Relaxed structures: In0.9375Ga0.0625As0.9375Sb0.0625/In0.5Al0.5As0.3125Sb0.6875 on InAs(001)

Each layer is strained to the substrate's lattice, and an alloy is one quasirandom cell.

Bulk In0.5Al0.5As0.3125Sb0.6875, strained in its (001) plane (8 Al, 5 As, 8 In and 11 Sb atoms), relaxed in r2SCAN+rVV10:
32
Lattice="8.6069 0 0 0 8.6069 0 0 0 12.5945" pbc="T T T"
Al 0.041 4.323 0.856
Al 4.268 4.332 0.881
In 0.134 8.582 0.917
Al 4.142 8.57 0.978
Sb 6.474 4.398 2.344
Sb 6.377 8.533 2.443
Sb 2.139 4.294 2.454
As 2.227 0.022 2.561
Al 2.09 6.536 3.898
Al 2.168 2.092 3.987
Al 6.551 6.426 4.013
In 6.423 2.205 4.066
As 0.053 6.45 5.311
As 0.132 2.158 5.395
Sb 4.278 6.356 5.41
As 4.149 2.264 5.492
In 4.264 0.072 6.943
In 0.126 4.325 6.938
In 0.054 8.585 6.869
Al 4.156 4.231 7.007
Sb 6.367 4.278 8.476
Sb 6.481 0.015 8.569
As 2.243 4.383 8.565
Sb 2.139 8.519 8.691
Al 2.193 6.308 10.129
In 2.184 2.274 10.162
In 6.427 2.166 10.284
In 6.412 6.432 10.252
Sb 0.127 6.359 11.788
Sb 0.042 2.234 11.902
Sb 4.162 6.462 11.909
Sb 4.259 2.13 12.024

A superlattice of the two layers (14 Al, 32 As, 1 Ga, 33 In and 16 Sb atoms), relaxed in r2SCAN:
96
Lattice="8.6069 0 0 0 8.6069 0 0 0 37.1589" pbc="T T T"
In 0.046 4.302 0.607
In 4.295 0.055 0.745
In 4.27 4.228 0.708
In 0.023 8.598 0.706
As 6.459 0.01 2.249
As 2.133 4.302 2.234
As 6.483 4.284 2.154
As 2.161 8.601 2.287
In 6.437 6.418 3.743
In 2.165 2.171 3.787
In 6.45 2.183 3.762
In 2.173 6.43 3.797
As 8.604 2.155 5.263
As 8.595 6.45 5.275
As 4.313 2.254 5.354
As 4.318 6.35 5.362
In 4.308 0 6.805
In 8.602 0.015 6.781
Ga 4.307 4.3 6.806
In 8.603 4.287 6.788
As 2.237 4.285 8.232
As 6.368 4.283 8.236
As 2.136 0.02 8.318
As 6.47 0.022 8.323
In 2.086 6.432 9.78
In 6.518 6.434 9.776
In 2.166 2.177 9.863
In 6.436 2.176 9.86
As 4.305 2.156 11.428
As 8.6 2.181 11.394
As 8.601 6.435 11.396
Sb 4.305 6.463 11.437
In 8.599 0.01 12.931
In 8.587 4.303 12.983
In 4.303 0.097 13.063
In 4.314 4.218 13.054
As 2.115 0.032 14.531
As 2.139 4.287 14.528
As 6.481 0.024 14.55
As 6.457 4.293 14.588
In 2.159 6.459 16.032
In 6.444 2.14 16.131
In 2.148 2.165 16.089
In 6.43 6.48 16.101
As 0.012 2.222 17.62
As 0.025 6.405 17.59
As 4.275 2.129 17.696
As 4.256 6.499 17.665
Al 0.025 4.312 18.923
Al 4.27 4.326 18.943
In 0.085 0.014 19.093
Al 4.184 8.606 19.079
Sb 6.466 4.384 20.442
Sb 2.136 4.298 20.525
Sb 6.352 8.559 20.624
As 2.245 0.037 20.655
Al 2.095 6.538 21.995
Al 2.174 2.107 22.098
Al 6.543 6.41 22.131
In 6.418 2.234 22.224
As 0.056 6.449 23.43
As 0.144 2.166 23.534
Sb 4.271 6.354 23.543
As 4.137 2.272 23.643
In 0.057 8.584 25.012
In 4.263 0.07 25.096
In 0.129 4.332 25.088
Al 4.151 4.238 25.161
Sb 6.364 4.28 26.638
Sb 6.484 0.016 26.736
As 2.244 4.382 26.73
Sb 2.139 8.514 26.859
In 2.187 2.275 28.341
Al 2.197 6.298 28.308
In 6.41 6.429 28.435
In 6.425 2.17 28.467
Sb 0.134 6.334 29.974
Sb 0.046 2.25 30.093
Sb 4.158 6.445 30.109
Sb 4.256 2.135 30.23
Al 0.048 4.321 31.682
Al 4.268 4.33 31.717
In 0.154 8.574 31.671
Al 4.133 8.56 31.773
Sb 6.483 4.393 33.192
Sb 6.4 8.506 33.186
Sb 2.138 4.283 33.319
As 2.21 0.008 33.364
Al 2.161 2.05 34.843
Al 2.068 6.549 34.757
Al 6.583 6.461 34.832
In 6.449 2.138 34.85
As 0.039 6.49 36.215
Sb 4.305 6.459 36.209
As 0.109 2.107 36.266
As 4.198 2.125 36.281
